Relaxed structures: P3121 Te(10-10) on P-3m1 BaMg2P2(0001)

6 cells of Te(10-10) on 10 of BaMg2P2(0001), with [1-21-3] along [1-100]; the film is strained by +4.3% and −1.4% in the plane and −2.5% along its normal. The learned potential PET-MAD placed the film on the substrate, for up to three pairs of terminations. DFT then relaxed up to 6 Å on each side of the interface, with the rest of the substrate held and the rest of the film rigid, and the same atoms of each slab alone.

The interface (Ba30Mg60P60Te108), relaxed in r2SCAN+rVV10:
258
Lattice="0 7.5345 0 -21.7501 0 0 0 0 57.6" pbc="T T F"
Mg -19.581 1.257 6.859
Mg -15.231 1.257 6.859
Mg -10.881 1.257 6.859
Mg -6.531 1.257 6.859
Mg -2.181 1.257 6.859
Mg -17.406 5.025 6.859
Mg -13.056 5.025 6.859
Mg -8.706 5.025 6.859
Mg -4.356 5.025 6.859
Mg -0.006 5.025 6.859
P -17.404 2.511 7.411
P -13.054 2.511 7.411
P -8.704 2.511 7.411
P -4.354 2.511 7.411
P -0.004 2.511 7.411
P -19.579 6.279 7.411
P -15.229 6.279 7.411
P -10.879 6.279 7.411
P -6.529 6.279 7.411
P -2.179 6.279 7.411
Ba -17.399 0.003 9.592
Ba -13.049 0.003 9.592
Ba -8.699 0.003 9.592
Ba -4.349 0.003 9.592
Ba 0.001 0.003 9.592
Ba -19.574 3.77 9.592
Ba -15.224 3.77 9.592
Ba -10.874 3.77 9.592
Ba -6.524 3.77 9.592
Ba -2.174 3.77 9.592
P -19.575 1.256 11.677
P -15.225 1.256 11.677
P -10.875 1.256 11.677
P -6.525 1.256 11.677
P -2.175 1.256 11.677
P -17.4 5.023 11.677
P -13.05 5.023 11.677
P -8.7 5.023 11.677
P -4.35 5.023 11.677
P 0 5.023 11.677
Mg -17.4 2.511 12.436
Mg -13.05 2.511 12.436
Mg -8.7 2.511 12.436
Mg -4.35 2.511 12.436
Mg 0 2.511 12.436
Mg -19.575 6.279 12.436
Mg -15.225 6.279 12.436
Mg -10.875 6.279 12.436
Mg -6.525 6.279 12.436
Mg -2.175 6.279 12.436
Mg -19.575 1.256 14.294
Mg -15.225 1.256 14.294
Mg -10.875 1.256 14.294
Mg -6.525 1.256 14.294
Mg -2.175 1.256 14.294
Mg -17.4 5.023 14.294
Mg -13.05 5.023 14.294
Mg -8.7 5.023 14.294
Mg -4.35 5.023 14.294
Mg 0 5.023 14.294
P -17.4 2.511 15.052
P -13.05 2.511 15.052
P -8.7 2.511 15.052
P -4.35 2.511 15.052
P 0 2.511 15.052
P -19.575 6.279 15.052
P -15.225 6.279 15.052
P -10.875 6.279 15.052
P -6.525 6.279 15.052
P -2.175 6.279 15.052
Ba -17.4 0 17.154
Ba -13.05 0 17.154
Ba -8.7 0 17.154
Ba -4.35 0 17.154
Ba 0 0 17.154
Ba -19.575 3.767 17.154
Ba -15.225 3.767 17.154
Ba -10.875 3.767 17.154
Ba -6.525 3.767 17.154
Ba -2.175 3.767 17.154
P -19.575 1.256 19.256
P -15.225 1.256 19.256
P -10.875 1.256 19.256
P -6.525 1.256 19.256
P -2.175 1.256 19.256
P -17.4 5.023 19.256
P -13.05 5.023 19.256
P -8.7 5.023 19.256
P -4.35 5.023 19.256
P 0 5.023 19.256
Mg -17.4 2.511 20.015
Mg -13.05 2.511 20.015
Mg -8.7 2.511 20.015
Mg -4.35 2.511 20.015
Mg 0 2.511 20.015
Mg -19.575 6.279 20.015
Mg -15.225 6.279 20.015
Mg -10.875 6.279 20.015
Mg -6.525 6.279 20.015
Mg -2.175 6.279 20.015
Mg -19.575 1.256 21.872
Mg -15.225 1.256 21.872
Mg -10.875 1.256 21.872
Mg -6.525 1.256 21.872
Mg -2.175 1.256 21.872
Mg -17.4 5.023 21.872
Mg -13.05 5.023 21.872
Mg -8.7 5.023 21.872
Mg -4.35 5.023 21.872
Mg 0 5.023 21.872
P -17.4 2.511 22.631
P -13.05 2.511 22.631
P -8.7 2.511 22.631
P -4.35 2.511 22.631
P 0 2.511 22.631
P -19.575 6.279 22.631
P -15.225 6.279 22.631
P -10.875 6.279 22.631
P -6.525 6.279 22.631
P -2.175 6.279 22.631
Ba -13.029 0.004 24.718
Ba -4.342 0.024 24.738
Ba -19.575 3.79 24.744
Ba -6.523 3.756 24.714
Ba -17.393 7.517 24.732
Ba -8.693 7.513 24.7
Ba -0.048 7.533 24.723
Ba -15.239 3.748 24.755
Ba -10.867 3.74 24.765
Ba -2.174 3.769 24.757
P -6.511 1.243 26.741
P -19.598 1.203 26.769
P -10.832 1.187 26.792
P -15.239 1.251 26.778
P -8.684 4.962 26.781
P -0.008 5.054 26.809
P -2.201 1.313 26.893
P -17.407 5.011 26.859
P -4.362 5.021 26.875
P -13.027 5.068 27.029
Mg -8.627 2.47 27.47
Mg -15.263 6.341 27.532
Mg -6.678 6.343 27.507
Mg -0.029 2.566 27.587
Mg -2.093 6.373 27.615
Mg -13.032 2.066 27.741
Mg -4.435 2.451 27.68
Mg -17.241 2.578 27.733
Mg -19.602 6.14 27.664
Mg -10.635 6.317 27.69
Te -4.509 6.092 29.326
Te -19.483 1.502 29.367
Te -12.636 4.461 29.523
Te -1.584 3.57 29.903
Te -16.434 6.495 30.078
Te -9.316 1.978 30.153
Te -12.705 1.428 30.61
Te -8.952 6.751 30.564
Te -4.813 3.371 30.723
Te -19.601 6.012 30.761
Te -16.048 3.735 30.88
Te -1.424 0.968 31.045
Te -0.511 5.484 31.688
Te -15.142 0.765 31.831
Te -7.488 3.348 31.779
Te -4.112 0.564 31.855
Te -18.674 3.298 31.905
Te -11.316 6.008 31.89
Te -17.961 0.437 33.727
Te -7.027 0.407 33.666
Te -21.558 2.891 33.683
Te -10.628 2.963 33.695
Te -14.225 5.425 33.654
Te -3.413 5.429 33.712
Te -21.322 0.238 34.674
Te -10.447 0.238 34.674
Te -14.072 2.75 34.674
Te -3.196 2.75 34.674
Te -17.697 5.261 34.674
Te -6.822 5.261 34.674
Te -16.66 2.047 35.659
Te -5.785 2.047 35.659
Te -20.285 4.558 35.659
Te -9.41 4.558 35.659
Te -13.035 7.069 35.659
Te -2.16 7.069 35.659
Te -19.701 1.649 37.431
Te -8.825 1.649 37.431
Te -12.45 4.161 37.431
Te -1.575 4.161 37.431
Te -16.076 6.672 37.431
Te -5.2 6.672 37.431
Te -12.259 1.494 38.446
Te -1.384 1.494 38.446
Te -15.884 4.005 38.446
Te -5.009 4.005 38.446
Te -19.509 6.517 38.446
Te -8.634 6.517 38.446
Te -14.847 0.791 39.431
Te -3.972 0.791 39.431
Te -18.472 3.302 39.431
Te -7.597 3.302 39.431
Te -11.222 5.814 39.431
Te -0.347 5.814 39.431
Te -17.888 0.393 41.203
Te -7.013 0.393 41.203
Te -21.513 2.905 41.203
Te -10.638 2.905 41.203
Te -14.263 5.416 41.203
Te -3.388 5.416 41.203
Te -21.322 0.238 42.217
Te -10.447 0.238 42.217
Te -14.072 2.75 42.217
Te -3.196 2.75 42.217
Te -17.697 5.261 42.217
Te -6.822 5.261 42.217
Te -16.66 2.047 43.202
Te -5.785 2.047 43.202
Te -20.285 4.558 43.202
Te -9.41 4.558 43.202
Te -13.035 7.069 43.202
Te -2.16 7.069 43.202
Te -19.701 1.649 44.974
Te -8.825 1.649 44.974
Te -12.45 4.161 44.974
Te -1.575 4.161 44.974
Te -16.076 6.672 44.974
Te -5.2 6.672 44.974
Te -12.259 1.494 45.989
Te -1.384 1.494 45.989
Te -15.884 4.005 45.989
Te -5.009 4.005 45.989
Te -19.509 6.517 45.989
Te -8.634 6.517 45.989
Te -14.848 0.775 46.957
Te -3.973 0.775 46.957
Te -18.473 3.287 46.957
Te -7.598 3.287 46.957
Te -11.223 5.798 46.957
Te -0.348 5.798 46.957
Te -17.876 0.306 48.804
Te -7.001 0.306 48.804
Te -21.501 2.817 48.804
Te -10.626 2.817 48.804
Te -14.251 5.329 48.804
Te -3.376 5.329 48.804
Te -21.298 0.152 49.876
Te -10.423 0.152 49.876
Te -14.048 2.663 49.876
Te -3.173 2.663 49.876
Te -17.673 5.175 49.876
Te -6.798 5.175 49.876
Te -16.587 1.913 50.759
Te -5.712 1.913 50.759
Te -20.212 4.425 50.759
Te -9.336 4.425 50.759
Te -12.962 6.936 50.759
Te -2.087 6.936 50.759

The strained slab of P3121 Te(10-10) alone (Te108), relaxed in r2SCAN+rVV10:
108
Lattice="0 7.5345 0 -21.7501 0 0 0 0 34.56" pbc="T T F"
Te -19.676 1.574 6.919
Te -8.801 1.574 6.92
Te -12.426 4.086 6.92
Te -1.551 4.086 6.92
Te -16.051 6.597 6.919
Te -5.176 6.598 6.92
Te -12.227 1.423 7.84
Te -1.352 1.424 7.84
Te -15.852 3.934 7.84
Te -4.977 3.935 7.84
Te -19.477 6.446 7.84
Te -8.602 6.446 7.84
Te -14.887 0.764 8.815
Te -4.011 0.764 8.815
Te -18.512 3.275 8.815
Te -7.637 3.276 8.815
Te -11.262 5.788 8.815
Te -0.386 5.787 8.815
Te -17.918 0.327 10.648
Te -7.043 0.327 10.648
Te -21.543 2.839 10.648
Te -10.668 2.839 10.648
Te -14.293 5.35 10.648
Te -3.418 5.35 10.648
Te -21.337 0.145 11.628
Te -10.462 0.145 11.628
Te -14.087 2.656 11.628
Te -3.212 2.656 11.628
Te -17.712 5.168 11.628
Te -6.837 5.168 11.628
Te -16.675 1.953 12.613
Te -5.8 1.953 12.613
Te -20.3 4.465 12.613
Te -9.425 4.465 12.613
Te -13.05 6.976 12.613
Te -2.175 6.976 12.613
Te -19.716 1.556 14.385
Te -8.841 1.556 14.385
Te -12.466 4.067 14.385
Te -1.591 4.067 14.385
Te -16.091 6.579 14.385
Te -5.215 6.579 14.385
Te -12.274 1.401 15.4
Te -1.399 1.401 15.4
Te -15.899 3.912 15.4
Te -5.024 3.912 15.4
Te -19.524 6.423 15.4
Te -8.649 6.423 15.4
Te -14.863 0.697 16.385
Te -3.987 0.697 16.385
Te -18.488 3.209 16.385
Te -7.612 3.209 16.385
Te -11.237 5.72 16.385
Te -0.362 5.72 16.385
Te -17.903 0.3 18.157
Te -7.028 0.3 18.157
Te -21.528 2.811 18.157
Te -10.653 2.811 18.157
Te -14.278 5.323 18.157
Te -3.403 5.323 18.157
Te -21.337 0.145 19.171
Te -10.462 0.145 19.171
Te -14.087 2.656 19.171
Te -3.212 2.656 19.171
Te -17.712 5.168 19.171
Te -6.837 5.168 19.171
Te -16.675 1.953 20.156
Te -5.8 1.953 20.156
Te -20.3 4.465 20.156
Te -9.425 4.465 20.156
Te -13.05 6.976 20.156
Te -2.175 6.976 20.156
Te -19.716 1.556 21.928
Te -8.841 1.556 21.928
Te -12.466 4.067 21.928
Te -1.591 4.067 21.928
Te -16.091 6.579 21.928
Te -5.215 6.579 21.928
Te -12.274 1.401 22.943
Te -1.399 1.401 22.943
Te -15.899 3.912 22.943
Te -5.024 3.912 22.943
Te -19.524 6.423 22.943
Te -8.649 6.423 22.943
Te -14.863 0.682 23.911
Te -3.988 0.682 23.911
Te -18.488 3.193 23.911
Te -7.613 3.193 23.911
Te -11.238 5.705 23.911
Te -0.363 5.705 23.911
Te -17.891 0.212 25.758
Te -7.016 0.212 25.758
Te -21.516 2.724 25.758
Te -10.641 2.724 25.758
Te -14.266 5.236 25.758
Te -3.391 5.236 25.758
Te -21.313 0.058 26.83
Te -10.438 0.058 26.83
Te -14.063 2.57 26.83
Te -3.188 2.57 26.83
Te -17.688 5.081 26.83
Te -6.813 5.081 26.83
Te -16.602 1.82 27.713
Te -5.727 1.82 27.713
Te -20.227 4.331 27.713
Te -9.352 4.331 27.713
Te -12.977 6.843 27.713
Te -2.102 6.843 27.713
